Relaxed surfaces of TlMn2Cl6 (P-31m)

Miller indices refer to the conventional cell with roughly a = 6.5 Å, c = 12.8 Å. A slab's termination, or an adsorbate's site, needn't be the most stable one. Unless it was free, the lattice is the bulk crystal's, which may come from another functional.

A (10-12) slab (36 Cl, 12 Mn and 6 Tl atoms), relaxed in r2SCAN+rVV10+U with the first 18 atoms held:
54
Lattice="6.4769 0 0 0 16.9573 0 0 0 26.4129" pbc="T T F"
Cl 2.132 13.076 11.406
Cl 0.874 16.47 11.843
Cl 5.295 4.958 11.899
Cl 4.263 8.438 12.238
Mn 0 14.261 12.389
Mn 3.238 6.047 12.622
Cl 5.37 11.902 12.738
Cl 2.056 3.957 13.034
Tl 3.238 1.057 13.206
Tl 0 9.536 13.206
Cl 4.421 15.115 13.379
Cl 1.107 7.17 13.675
Mn 3.238 13.024 13.791
Mn 0 4.81 14.024
Cl 2.213 10.634 14.175
Cl 1.182 14.113 14.514
Cl 5.603 2.602 14.569
Cl 4.345 5.995 15.007
Cl 5.054 0.298 7.455
Cl 3.611 3.299 7.466
Cl 1.777 8.706 7.701
Cl 0.449 11.675 7.729
Cl 1.996 16.297 8.222
Mn 3.269 1.306 8.482
Cl 5.277 7.652 8.625
Mn 6.381 9.701 8.584
Tl 3.086 13.395 8.649
Tl 6.088 4.51 9.029
Cl 4.439 10.608 9.451
Cl 1.464 2.116 9.625
Mn 6.397 16.803 9.629
Mn 3.182 8.446 9.829
Cl 5.594 14.468 9.931
Cl 2.363 6.24 10.299
Cl 4.663 1.446 10.469
Cl 1.138 9.68 10.796
Cl 5.339 9.392 15.617
Cl 1.811 0.667 15.945
Cl 4.115 12.832 16.113
Cl 0.883 4.603 16.483
Mn 3.295 10.627 16.584
Mn 0.078 2.269 16.784
Cl 5.011 16.956 16.786
Cl 2.038 8.464 16.962
Tl 0.389 14.564 17.384
Tl 3.391 5.677 17.764
Mn 0.096 9.372 17.829
Cl 1.2 11.421 17.787
Mn 3.206 0.808 17.931
Cl 4.479 2.775 18.191
Cl 6.028 7.398 18.684
Cl 4.7 10.366 18.712
Cl 2.866 15.773 18.948
Cl 1.421 1.815 18.958

A (10-13) slab (48 Cl, 16 Mn and 8 Tl atoms, net moment 0.5 μB), relaxed in r2SCAN+rVV10+U with the first 27 atoms held:
72
Lattice="6.4769 0 0 3.2384 21.0918 0 0 0 28.9343" pbc="T T F"
Cl 5.37 7.02 11.718
Mn 6.477 19.49 12.635
Cl 5.603 17.217 12.729
Cl 4.345 0.779 12.764
Tl 3.238 3.191 12.776
Cl 2.132 5.604 12.789
Cl 4.113 10.258 12.823
Mn 3.238 7.985 12.917
Cl 4.345 20.455 13.834
Cl 5.452 4.074 13.944
Mn 6.477 6.493 14.044
Cl 8.533 15.584 13.963
Cl 7.659 8.624 14.058
Tl 6.477 11.5 14.467
Cl 5.295 14.375 14.876
Mn 6.477 16.506 14.89
Cl 4.421 7.416 14.971
Cl 7.502 18.926 14.99
Cl 2.132 2.545 15.1
Mn 3.238 15.015 16.017
Cl 2.364 12.742 16.111
Cl 4.345 17.396 16.146
Cl 5.37 1.128 16.17
Cl 7.351 5.783 16.205
Tl 3.238 19.808 16.158
Mn 6.477 3.51 16.299
Cl 7.584 15.98 17.216
Cl 5.035 3.489 7.249
Cl 3.669 6.357 7.906
Cl 2.121 2.206 8
Mn 3.15 4.229 8.323
Cl 1.826 11.865 8.7
Tl 6.357 7.788 9.045
Mn 6.463 2.73 9.219
Cl 5.555 0.547 9.338
Cl 5.267 10.734 9.291
Cl 1.208 4.937 9.363
Cl 6.941 14.801 9.433
Mn 6.495 12.649 9.896
Cl 4.411 3.81 10.493
Cl 2.356 8.668 10.593
Cl 5.361 20.075 10.577
Mn 3.155 11.02 10.713
Cl 4.634 13.228 11.098
Tl 3.047 15.963 11.078
Mn 3.293 20.945 11.436
Cl 1.051 2.261 11.624
Cl 8.58 18.823 11.583
Cl 7.844 12.282 11.902
Cl 5.064 10.626 17.051
Mn 3.243 1.998 17.364
Cl 5.421 20.77 17.402
Cl 4.418 4.137 17.485
Tl 3.521 7.155 17.806
Cl 1.794 9.755 17.789
Mn 3.317 11.985 18.22
Cl 4.138 14.33 18.312
Cl 1.184 2.958 18.401
Cl 8.567 19.261 18.48
Mn 6.443 10.328 19.034
Cl 5.285 17.965 19.507
Cl 6.05 8.165 19.585
Cl 4.041 1.355 19.667
Cl 7.698 12.218 19.666
Mn 6.475 20.099 19.76
Tl 6.649 15.212 19.931
Cl 4.649 11.116 20.24
Mn 3.254 18.617 20.633
Tl 6.465 2.32 21.003
Cl 4.447 20.718 21.12
Cl 2.788 16.45 21.185
Cl 7.81 19.517 21.746

A (10-10) slab (36 Cl, 12 Mn and 6 Tl atoms, net moment 0.1 μB), relaxed in r2SCAN+rVV10+U with the first 24 atoms held:
54
Lattice="6.4769 0 0 0 12.7162 0 0 0 31.2274" pbc="T T F"
Tl 3.238 0 12.809
Cl 5.452 1.464 12.809
Cl 0.874 4.298 12.809
Tl 3.238 6.358 12.809
Cl 5.603 8.418 12.809
Cl 1.025 11.252 12.809
Cl 2.132 1.464 14.726
Mn 0 3.002 14.679
Mn 0 9.714 14.679
Cl 4.345 11.252 14.726
Cl 4.421 4.298 14.857
Cl 2.056 8.418 14.857
Cl 1.182 4.298 16.371
Cl 5.295 8.418 16.371
Cl 5.37 1.464 16.501
Mn 3.238 3.002 16.549
Mn 3.238 9.714 16.549
Cl 1.107 11.252 16.501
Tl 0 0 18.418
Cl 2.213 1.464 18.418
Cl 4.113 4.298 18.418
Tl 0 6.358 18.418
Cl 2.364 8.418 18.418
Cl 4.263 11.252 18.418
Cl 4.234 4.089 7.183
Cl 2.243 8.627 7.183
Tl 0 6.358 7.584
Mn 3.605 3.124 9.169
Cl 1.456 4.157 9.151
Cl 5.021 8.559 9.151
Mn 2.872 9.592 9.169
Cl 5.359 1.549 9.259
Cl 1.117 11.167 9.259
Cl 4.72 4.668 10.666
Cl 1.757 8.049 10.666
Cl 2.299 1.597 10.896
Mn 0.066 2.982 10.896
Mn 6.411 9.734 10.896
Cl 4.178 11.12 10.896
Cl 5.332 1.447 20.283
Mn 3.251 3.067 20.341
Mn 3.226 9.649 20.341
Cl 1.145 11.269 20.283
Cl 1.208 4.428 20.703
Cl 5.269 8.289 20.703
Cl 2.097 1.561 21.995
Cl 4.617 4.259 22.026
Cl 1.86 8.457 22.026
Cl 4.38 11.155 21.995
Mn 0.033 2.834 22.056
Mn 6.444 9.882 22.056
Cl 5.85 1.763 23.969
Cl 0.626 10.953 23.969
Tl 3.238 0 24.319

A (11-24) slab (60 Cl, 20 Mn and 10 Tl atoms), relaxed in r2SCAN+rVV10+U with the first 18 atoms held:
90
Lattice="11.2183 0 0 0 18.1522 0 0 0 24.4862" pbc="T T F"
Cl 0 15.547 11.737
Cl 3.692 15.605 11.795
Cl 7.526 15.605 11.795
Cl 0 5.946 12.057
Mn 1.87 13.738 12.117
Mn 9.349 13.738 12.117
Tl 0 0 12.243
Tl 0 9.076 12.243
Cl 3.562 11.987 12.213
Cl 7.657 11.987 12.213
Cl 3.562 6.165 12.273
Cl 7.657 6.165 12.273
Mn 1.87 4.414 12.369
Mn 9.349 4.414 12.369
Cl 0 12.206 12.429
Cl 3.692 2.547 12.692
Cl 7.526 2.547 12.692
Cl 0 2.605 12.749
Cl 0.004 10.164 6.919
Cl 11.217 1.141 7.189
Cl 3.252 10.554 7.29
Cl 7.975 10.553 7.286
Tl 11.217 13.36 7.388
Cl 3.142 7.192 7.51
Cl 8.082 7.194 7.513
Cl 3.461 1.513 7.7
Cl 7.755 1.514 7.703
Tl 11.217 4.124 7.753
Mn 1.804 8.936 7.917
Mn 9.422 8.937 7.916
Cl 3.683 16.157 8.142
Cl 7.534 16.158 8.146
Mn 1.882 17.892 8.109
Mn 9.336 17.893 8.109
Cl 0 16.252 8.189
Cl 0.001 7.483 8.453
Cl 5.61 13.27 9.29
Cl 1.954 13.276 9.568
Cl 9.262 13.279 9.568
Cl 5.609 3.723 9.732
Mn 3.681 11.521 9.803
Mn 7.538 11.522 9.803
Tl 5.609 6.875 9.906
Tl 5.607 15.875 9.888
Mn 3.787 2.152 10.042
Mn 7.432 2.153 10.045
Cl 2.016 3.873 9.958
Cl 9.205 3.872 9.957
Cl 5.611 10.013 9.972
Cl 2.103 9.57 10.173
Cl 9.122 9.576 10.172
Cl 1.939 0.32 10.514
Cl 9.28 0.319 10.515
Cl 5.608 0.352 10.491
Cl 1.939 17.832 13.972
Cl 5.608 17.8 13.996
Cl 9.28 17.833 13.971
Cl 2.103 8.582 14.313
Cl 9.122 8.576 14.315
Mn 3.787 16 14.444
Mn 7.432 15.999 14.441
Cl 5.611 8.14 14.514
Cl 2.016 14.279 14.528
Cl 9.205 14.28 14.529
Tl 5.607 2.277 14.599
Tl 5.609 11.277 14.581
Mn 3.681 6.631 14.683
Mn 7.538 6.63 14.683
Cl 5.609 14.429 14.755
Cl 1.954 4.876 14.919
Cl 9.262 4.873 14.918
Cl 5.61 4.882 15.196
Cl 0.001 10.669 16.033
Cl 0 1.9 16.297
Cl 3.683 1.995 16.344
Cl 7.534 1.994 16.34
Mn 1.882 0.26 16.378
Mn 9.336 0.259 16.377
Mn 1.804 9.216 16.569
Mn 9.422 9.216 16.57
Tl 11.217 14.028 16.733
Cl 3.461 16.639 16.786
Cl 7.755 16.638 16.783
Cl 3.142 10.96 16.976
Cl 8.082 10.958 16.973
Tl 11.217 4.792 17.098
Cl 3.252 7.598 17.196
Cl 7.975 7.599 17.2
Cl 11.217 17.011 17.297
Cl 0.004 7.989 17.567

A (11-23) slab (60 Cl, 20 Mn and 10 Tl atoms, net moment 1.7 μB), relaxed in r2SCAN+rVV10+U with the first 35 atoms held:
90
Lattice="11.2183 0 0 -5.6091 16.0028 0 0 0 26.8835" pbc="T T F"
Cl 0 5.912 11.719
Mn 1.87 4.352 11.811
Mn 9.349 4.352 11.811
Cl 0 2.507 11.93
Cl 3.692 2.458 11.865
Cl 7.526 2.458 11.865
Cl 3.562 6.099 11.963
Cl 7.657 6.099 11.963
Tl 0 8.984 12.347
Cl -3.562 11.87 12.73
Cl 3.562 11.87 12.73
Cl -3.692 15.511 12.828
Cl 0 15.462 12.763
Cl 3.692 15.511 12.828
Mn -1.87 13.617 12.883
Mn 1.87 13.617 12.883
Cl 0 12.057 12.975
Tl 5.609 1.966 13.633
Cl 5.609 7.878 14.292
Cl 1.917 4.424 14.438
Cl 9.301 4.424 14.438
Mn 3.739 6.318 14.384
Mn 7.479 6.318 14.384
Cl 5.609 4.473 14.503
Cl -2.047 8.065 14.537
Cl 2.047 8.065 14.537
Tl 5.609 10.95 14.92
Cl 0 1.425 15.337
Cl -2.047 13.836 15.303
Cl 2.047 13.836 15.303
Cl 3.692 1.475 15.402
Cl 7.526 1.475 15.402
Cl 5.609 14.023 15.548
Mn -3.739 15.583 15.456
Mn 3.739 15.583 15.456
Cl -0.078 10.487 7.101
Cl 7.802 7.93 7.335
Tl 0.35 5.364 7.393
Cl 2.769 7.35 7.403
Cl -3.263 11.268 7.751
Cl 3.278 11.353 7.954
Tl -0.027 13.571 8.119
Mn 1.809 9.337 8.181
Mn -1.97 9.429 8.19
Cl 5.63 3.797 8.788
Cl -0.459 7.818 8.845
Cl 5.676 0.56 9.123
Cl 1.934 0.599 9.21
Cl 9.312 0.557 9.241
Cl 2.187 4.08 9.341
Cl 9.141 4.093 9.318
Mn 3.832 2.192 9.424
Mn 7.497 2.263 9.407
Tl 5.454 7.017 9.542
Cl 5.575 13.584 10.047
Cl 5.575 10.255 10.348
Mn 3.591 11.622 10.322
Mn -3.745 11.877 10.269
Cl 1.975 13.42 10.341
Cl -1.969 13.618 10.329
Cl 2.282 9.475 10.53
Cl -2.168 9.938 10.463
Tl 0.021 0.048 10.962
Tl -0.01 3.887 16.36
Cl -3.457 10.307 16.816
Cl 3.432 10.343 16.833
Cl 3.666 6.458 16.968
Cl 7.555 6.451 16.97
Mn -1.952 8.244 16.979
Mn 1.953 8.25 16.98
Cl -0.004 9.734 17.029
Cl -0.006 6.402 17.219
Tl 0.004 12.909 17.603
Mn 3.731 1.546 17.871
Mn 7.48 1.542 17.872
Cl -3.505 15.804 17.903
Cl 3.498 15.796 17.901
Cl 5.603 3.194 17.997
Cl 9.259 3.349 18.019
Cl 1.95 3.355 18.008
Cl 5.604 0.025 18.533
Tl 5.611 5.906 19.111
Cl 5.602 12.042 19.133
Mn 3.805 10.508 19.19
Mn 7.394 10.507 19.183
Cl -2.391 8.775 19.557
Cl 2.379 8.77 19.562
Cl 5.602 9.013 19.553
Cl -2.402 12.09 19.776
Cl 2.389 12.086 19.808

A (11-23) slab (60 Cl, 20 Mn and 10 Tl atoms, net moment 0.7 μB), relaxed in r2SCAN+rVV10+U with the first 35 atoms held:
90
Lattice="11.2183 0 0 -5.6091 16.0028 0 0 0 26.8835" pbc="T T F"
Cl 0 5.912 11.719
Mn 1.87 4.352 11.811
Mn 9.349 4.352 11.811
Cl 0 2.507 11.93
Cl 3.692 2.458 11.865
Cl 7.526 2.458 11.865
Cl 3.562 6.099 11.963
Cl 7.657 6.099 11.963
Tl 0 8.984 12.347
Cl -3.562 11.87 12.73
Cl 3.562 11.87 12.73
Cl -3.692 15.511 12.828
Cl 0 15.462 12.763
Cl 3.692 15.511 12.828
Mn -1.87 13.617 12.883
Mn 1.87 13.617 12.883
Cl 0 12.057 12.975
Tl 5.609 1.966 13.633
Cl 5.609 7.878 14.292
Cl 1.917 4.424 14.438
Cl 9.301 4.424 14.438
Mn 3.739 6.318 14.384
Mn 7.479 6.318 14.384
Cl 5.609 4.473 14.503
Cl -2.047 8.065 14.537
Cl 2.047 8.065 14.537
Tl 5.609 10.95 14.92
Cl 0 1.425 15.337
Cl -2.047 13.836 15.303
Cl 2.047 13.836 15.303
Cl 3.692 1.475 15.402
Cl 7.526 1.475 15.402
Cl 5.609 14.023 15.548
Mn -3.739 15.583 15.456
Mn 3.739 15.583 15.456
Cl 7.828 9.112 6.054
Cl -0.074 9.725 7.163
Cl 2.992 7.42 7.522
Cl 3.254 11.636 7.788
Cl -3.245 11.833 7.786
Mn 2.167 9.534 8.004
Mn -2.496 9.626 7.984
Tl -0.04 12.994 8.24
Tl 0.16 6.2 8.368
Cl 8.55 7.492 8.729
Cl 5.629 3.794 8.837
Cl 5.626 0.53 9.079
Cl 1.892 0.601 9.215
Cl 9.281 0.526 9.251
Mn 3.817 2.179 9.408
Mn 7.443 2.194 9.403
Cl 9.134 4.018 9.356
Cl 2.169 4.06 9.361
Tl 5.44 6.969 9.588
Cl -1.74 10.272 10.096
Cl 5.578 13.599 10.087
Cl 5.773 10.281 10.161
Mn 3.682 11.709 10.264
Mn -3.658 11.968 10.285
Cl 2.277 9.587 10.404
Cl 1.941 13.524 10.403
Cl -1.993 13.764 10.406
Tl 0.002 0.069 10.951
Tl -0.005 3.878 16.357
Cl 3.473 10.276 16.849
Cl -3.468 10.282 16.853
Cl 3.659 6.443 16.968
Cl 7.557 6.442 16.962
Mn -1.949 8.237 16.984
Mn 1.949 8.237 16.986
Cl 0.001 9.73 17.037
Cl -0.001 6.393 17.226
Tl -0.007 12.89 17.608
Mn 3.734 1.545 17.866
Mn 7.479 1.544 17.866
Cl -3.496 15.8 17.906
Cl 3.491 15.799 17.906
Cl 5.606 3.188 18.018
Cl 1.956 3.344 18.012
Cl 9.254 3.343 18.017
Cl 5.607 0.02 18.508
Tl 5.611 5.926 19.106
Cl 5.612 12.027 19.12
Mn 3.817 10.493 19.21
Mn 7.404 10.49 19.212
Cl -2.383 8.756 19.577
Cl 2.381 8.765 19.579
Cl 5.608 9.019 19.681
Cl -2.39 12.077 19.802
Cl 2.394 12.086 19.789

A (2-1-12) slab (48 Cl, 16 Mn and 8 Tl atoms), relaxed in r2SCAN+rVV10+U with the first 22 atoms held:
72
Lattice="11.2183 0 0 0 14.2707 0 0 0 26.4404" pbc="T T F"
Mn 3.739 14.007 11.697
Mn 7.479 14.007 11.697
Mn 1.87 7.186 11.857
Mn 9.349 7.186 11.857
Cl 3.692 11.668 12.898
Cl 7.526 11.668 12.898
Cl 0 11.631 12.971
Cl 5.609 0.493 13.064
Cl 2.047 5.098 13.102
Cl 9.171 5.098 13.102
Tl 0 2.726 13.22
Tl 5.609 9.861 13.22
Cl 2.047 0.354 13.338
Cl 9.171 0.354 13.338
Cl 5.609 4.959 13.376
Cl 0 8.091 13.469
Cl 3.692 8.054 13.542
Cl 7.526 8.054 13.542
Mn 1.87 12.537 14.583
Mn 9.349 12.537 14.583
Mn 3.739 5.716 14.743
Mn 7.479 5.716 14.743
Cl 2.496 2.651 7.244
Cl 8.93 2.736 7.437
Cl 2.821 9.935 7.436
Cl 11.011 0.214 7.575
Tl 5.062 11.941 7.591
Cl 5.838 8.038 7.698
Tl 0.299 4.556 7.846
Cl 7.929 10.532 7.839
Mn 1.857 1.227 8.978
Mn 9.451 1.157 8.951
Mn 3.71 8.6 9.169
Mn 7.452 8.764 9.154
Tl 0.195 11.129 9.157
Cl 2.381 13.217 9.666
Cl 3.402 6.346 9.936
Cl 9.3 13.398 10.049
Cl 0.023 2.444 10.103
Cl 7.581 6.645 10.063
Cl 5.738 13.28 10.126
Cl 7.844 1.947 10.392
Tl 5.521 4.145 10.392
Cl 11.16 6.382 10.397
Cl 5.546 9.712 10.502
Cl 9.091 9.411 10.618
Cl 3.456 2.025 10.677
Cl 2.035 9.385 10.785
Cl 3.377 3.395 15.736
Cl 7.965 3.347 15.828
Cl 2.125 10.31 15.797
Cl 9.087 10.299 15.795
Cl 5.596 9.871 15.89
Cl 11.217 13.25 16.024
Cl 9.19 6.439 16.244
Cl 5.758 6.249 16.27
Cl 3.723 13.094 16.251
Cl 7.491 13.077 16.258
Cl 11.172 3.096 16.366
Cl 2.178 6.548 16.5
Mn 3.759 11.025 17.228
Mn 7.443 11.003 17.22
Mn 9.408 4.248 17.382
Mn 1.847 4.338 17.434
Tl 0.013 8.526 17.458
Tl 5.424 2.505 17.801
Cl 5.603 11.661 18.582
Cl 8.1 9.531 18.729
Cl 10.997 5.116 18.795
Cl 3.045 9.619 18.775
Cl 7.856 4.215 18.978
Cl 3.143 3.711 19.243

A (2-1-12) slab (48 Cl, 16 Mn and 8 Tl atoms, net moment 0.5 μB), relaxed in r2SCAN+rVV10+U with the first 22 atoms held:
72
Lattice="11.2183 0 0 0 14.2707 0 0 0 26.4404" pbc="T T F"
Mn 3.739 14.007 11.697
Mn 7.479 14.007 11.697
Mn 1.87 7.186 11.857
Mn 9.349 7.186 11.857
Cl 3.692 11.668 12.898
Cl 7.526 11.668 12.898
Cl 0 11.631 12.971
Cl 5.609 0.493 13.064
Cl 2.047 5.098 13.102
Cl 9.171 5.098 13.102
Tl 0 2.726 13.22
Tl 5.609 9.861 13.22
Cl 2.047 0.354 13.338
Cl 9.171 0.354 13.338
Cl 5.609 4.959 13.376
Cl 0 8.091 13.469
Cl 3.692 8.054 13.542
Cl 7.526 8.054 13.542
Mn 1.87 12.537 14.583
Mn 9.349 12.537 14.583
Mn 3.739 5.716 14.743
Mn 7.479 5.716 14.743
Cl 2.473 2.631 7.235
Cl 8.939 2.706 7.425
Cl 2.823 9.934 7.436
Cl 11.011 0.18 7.578
Tl 5.082 11.925 7.59
Cl 5.832 8.047 7.699
Cl 7.942 10.532 7.832
Tl 0.287 4.542 7.851
Mn 9.452 1.133 8.947
Mn 1.854 1.21 8.978
Tl 0.194 11.115 9.117
Mn 3.711 8.603 9.173
Mn 7.456 8.766 9.152
Cl 2.369 13.205 9.684
Cl 3.416 6.352 9.951
Cl 0.018 2.422 10.106
Cl 7.587 6.643 10.057
Cl 5.731 13.276 10.13
Cl 9.295 13.38 10.055
Cl 7.84 1.934 10.378
Tl 5.532 4.15 10.43
Cl 11.17 6.386 10.394
Cl 5.55 9.716 10.504
Cl 9.099 9.411 10.618
Cl 3.461 2.017 10.665
Cl 2.033 9.389 10.782
Cl 3.315 3.399 15.766
Cl 2.119 10.308 15.8
Cl 9.093 10.299 15.795
Cl 7.979 3.395 15.899
Cl 5.603 9.859 15.89
Cl 11.214 13.255 16.019
Cl 3.722 13.084 16.245
Cl 7.494 13.075 16.244
Cl 5.628 6.2 16.3
Cl 9.189 6.509 16.299
Cl 11.161 3.149 16.396
Cl 2.087 6.572 16.372
Mn 3.764 11.015 17.221
Mn 7.446 11.004 17.216
Mn 9.426 4.348 17.414
Mn 1.823 4.406 17.422
Tl 11.204 8.554 17.514
Tl 5.461 2.778 17.863
Cl 5.608 11.665 18.572
Cl 8.116 9.556 18.743
Cl 11.047 5.182 18.819
Cl 3.075 9.592 18.762
Cl 7.907 4.35 19.05
Cl 3.164 4.01 19.254

A (11-20) slab (48 Cl, 16 Mn and 8 Tl atoms), relaxed in r2SCAN+rVV10+U with the first 28 atoms held:
72
Lattice="11.2183 0 0 0 12.7162 0 0 0 26.4795" pbc="T T F"
Cl 5.609 1.464 10.596
Cl 5.609 8.418 10.746
Tl 0 0 11.621
Mn 3.739 3.002 11.621
Mn 7.479 3.002 11.621
Tl 0 6.358 11.621
Mn 3.739 9.714 11.621
Mn 7.479 9.714 11.621
Cl 5.609 4.298 12.495
Cl 5.609 11.252 12.645
Cl 1.917 11.252 12.727
Cl 9.301 11.252 12.727
Cl 2.047 4.298 12.803
Cl 9.171 4.298 12.803
Cl 3.562 8.418 13.677
Cl 7.657 8.418 13.677
Cl 0 1.464 13.834
Cl 3.692 1.464 13.752
Cl 7.526 1.464 13.752
Cl 0 8.418 13.985
Tl 5.609 0 14.859
Mn 1.87 3.002 14.859
Mn 9.349 3.002 14.859
Tl 5.609 6.358 14.859
Mn 1.87 9.714 14.859
Mn 9.349 9.714 14.859
Cl 0 4.298 15.733
Cl 0 11.252 15.884
Cl 3.637 9.159 6.844
Cl 7.549 9.096 6.85
Cl 11.207 9.147 7.106
Cl 3.63 1.175 7.238
Cl 7.579 1.182 7.239
Cl 11.215 1.6 7.27
Tl 5.562 7.207 7.898
Mn 9.228 9.723 8.339
Mn 1.958 9.752 8.348
Tl 5.605 0.137 8.417
Mn 1.778 2.726 8.494
Mn 9.431 2.724 8.492
Cl 11.214 4.357 9.072
Cl 3.53 4.118 9.388
Cl 7.685 4.119 9.39
Cl 7.468 11.279 9.547
Cl 11.216 11.31 9.468
Cl 3.744 11.289 9.565
Cl 2.09 8.38 10.334
Cl 9.133 8.382 10.345
Cl 1.948 1.426 10.613
Cl 9.266 1.421 10.611
Cl 3.657 11.295 15.868
Cl 7.557 11.29 15.866
Cl 3.524 4.334 16.135
Cl 7.699 4.337 16.146
Cl 1.859 1.437 16.933
Cl 9.353 1.427 16.915
Cl 5.607 1.406 17.012
Cl 2.076 8.597 17.089
Cl 9.139 8.599 17.091
Cl 5.605 8.359 17.408
Mn 3.822 9.992 17.987
Mn 7.387 9.99 17.986
Mn 3.619 2.993 18.141
Mn 7.567 2.964 18.131
Tl 11.214 12.579 18.063
Tl 11.171 5.509 18.582
Cl 5.606 11.116 19.209
Cl 1.97 11.534 19.241
Cl 9.239 11.541 19.242
Cl 5.597 3.569 19.373
Cl 1.94 3.62 19.629
Cl 9.246 3.557 19.635

A (11-22) slab (48 Cl, 16 Mn and 8 Tl atoms), relaxed in r2SCAN+rVV10+U with the first 20 atoms held:
72
Lattice="11.2183 0 0 0 14.2707 0 0 0 26.3584" pbc="T T F"
Tl 5.609 1.47 11.736
Tl 0 8.605 11.736
Cl 3.562 11.374 12.634
Cl 7.657 11.374 12.634
Cl 0 11.514 12.908
Cl 1.917 3.742 12.971
Cl 9.301 3.742 12.971
Cl 5.609 3.779 13.044
Mn 1.87 13.065 13.099
Mn 9.349 13.065 13.099
Cl 0 0.63 13.314
Mn 3.739 5.615 13.259
Mn 7.479 5.615 13.259
Cl 3.692 0.668 13.387
Cl 7.526 0.668 13.387
Cl 5.609 7.166 13.45
Cl 2.047 7.306 13.725
Cl 9.171 7.306 13.725
Tl 0 2.94 14.622
Tl 5.609 10.075 14.622
Cl 5.504 1.429 6.909
Cl 1.442 0.142 7.212
Cl 8.881 0.641 7.292
Mn 7.443 2.682 7.733
Cl 2.032 4.125 7.821
Cl 9.342 4.145 7.834
Cl 5.898 4.697 7.788
Mn 4.135 3.11 7.852
Tl 10.898 0.293 8.814
Tl 5.945 7.725 9.201
Cl 5.158 10.801 9.163
Cl 1.763 9.654 9.54
Cl 8.403 9.648 9.58
Cl 3.659 2.288 10.137
Cl 7.59 2.365 10.203
Cl 11.212 2.346 10.32
Mn 1.908 4.222 10.295
Mn 9.404 4.225 10.275
Mn 3.086 11.389 10.271
Mn 7.242 11.562 10.26
Cl 9.367 13.261 10.408
Cl 5.704 13.636 10.355
Cl 0.056 5.755 10.482
Cl 1.821 13.465 10.547
Cl 3.645 5.845 10.803
Cl 7.704 5.876 10.824
Cl 2.095 12.804 15.534
Cl 9.254 12.835 15.556
Cl 7.431 5.215 15.811
Cl 5.665 12.926 15.877
Cl 5.603 2.064 16.038
Cl 0.095 5.044 16.003
Cl 3.758 5.419 15.951
Mn 3.795 0.184 16.083
Mn 7.517 0.188 16.063
Mn 1.633 7.118 16.098
Mn 8.695 7.292 16.088
Cl 1.981 2.045 16.155
Cl 9.269 2.122 16.221
Cl 2.794 9.032 16.779
Cl 7.373 9.026 16.818
Cl 10.768 7.879 17.196
Tl 0.336 10.955 17.158
Tl 5.289 4.116 17.544
Cl 3.733 0.265 18.524
Cl 7.642 0.285 18.537
Mn 9.744 1.3 18.506
Mn 1.834 1.728 18.625
Cl 0.289 13.983 18.57
Cl 3.271 3.768 19.067
Cl 7.051 4.268 19.147
Cl 11.113 2.98 19.45

A (11-21) slab (48 Cl, 16 Mn and 8 Tl atoms, net moment 1.6 μB), relaxed in r2SCAN+rVV10+U with the first 25 atoms held:
72
Lattice="11.2183 0 0 -5.6091 13.1221 0 0 0 26.8178" pbc="T T F"
Cl 0 5.18 11.694
Cl -2.047 9.465 11.823
Cl 2.047 9.465 11.823
Tl 5.609 0.799 11.907
Cl 3.562 5.256 11.992
Cl 7.657 5.256 11.992
Cl 5.609 9.541 12.121
Mn -3.739 11.012 12.648
Mn 3.739 11.012 12.648
Cl -1.917 12.776 13.341
Cl 1.917 12.776 13.341
Cl 5.609 12.755 13.262
Tl 0 7.76 13.477
Cl 1.917 2.744 13.612
Cl 9.301 2.744 13.612
Cl 5.609 2.764 13.691
Mn 3.739 4.508 14.305
Mn 7.479 4.508 14.305
Cl 5.609 5.979 14.832
Tl 0 1.598 15.046
Cl -3.562 10.264 14.961
Cl 3.562 10.264 14.961
Cl -2.047 6.055 15.131
Cl 2.047 6.055 15.131
Cl 0 10.34 15.259
Cl 8.901 1.529 6.792
Cl 2.335 1.636 7.038
Cl 5.489 1.365 7.416
Tl 11.11 0.039 8.12
Mn 3.896 2.832 8.073
Mn 7.492 2.788 8.125
Cl 5.576 4.433 8.227
Cl -0.125 9.673 8.306
Cl 3.043 8.275 8.576
Cl -3.468 9.112 8.557
Cl 2.332 4.413 8.736
Cl 9.038 4.584 8.814
Tl 0.256 6.661 8.85
Mn 2.019 10.181 9.543
Mn -1.984 10.491 9.626
Tl 5.617 7.217 10.12
Cl 3.593 11.893 10.163
Cl -0.054 12.053 10.162
Cl -3.591 12.08 10.313
Cl 7.555 1.942 10.485
Cl 3.744 2.02 10.479
Cl 0.008 2.092 10.481
Mn 9.357 3.669 11.113
Mn 1.862 3.616 11.191
Mn 1.895 11.722 15.85
Mn -1.863 11.76 15.831
Cl 5.621 0.403 16.239
Cl 9.278 0.416 16.382
Cl 1.96 0.462 16.42
Cl 7.485 3.546 16.734
Cl 3.753 3.555 16.678
Cl 0.003 3.365 16.898
Tl 6.477 7.947 17.093
Mn -1.378 5.372 17.375
Mn 2.625 5.611 17.416
Tl 5.937 2.146 18.109
Cl 5.283 10.772 18.25
Cl -2.086 11.19 18.247
Cl 1.903 11.288 18.271
Cl 0.594 6.266 18.445
Mn -4.126 12.305 18.475
Cl 4.282 6.729 18.556
Mn 3.762 12.692 18.738
Cl 8.248 6.291 18.779
Cl 7.95 1.413 19.573
Cl 0.1 0.637 19.738
Cl 4.197 1.853 19.704
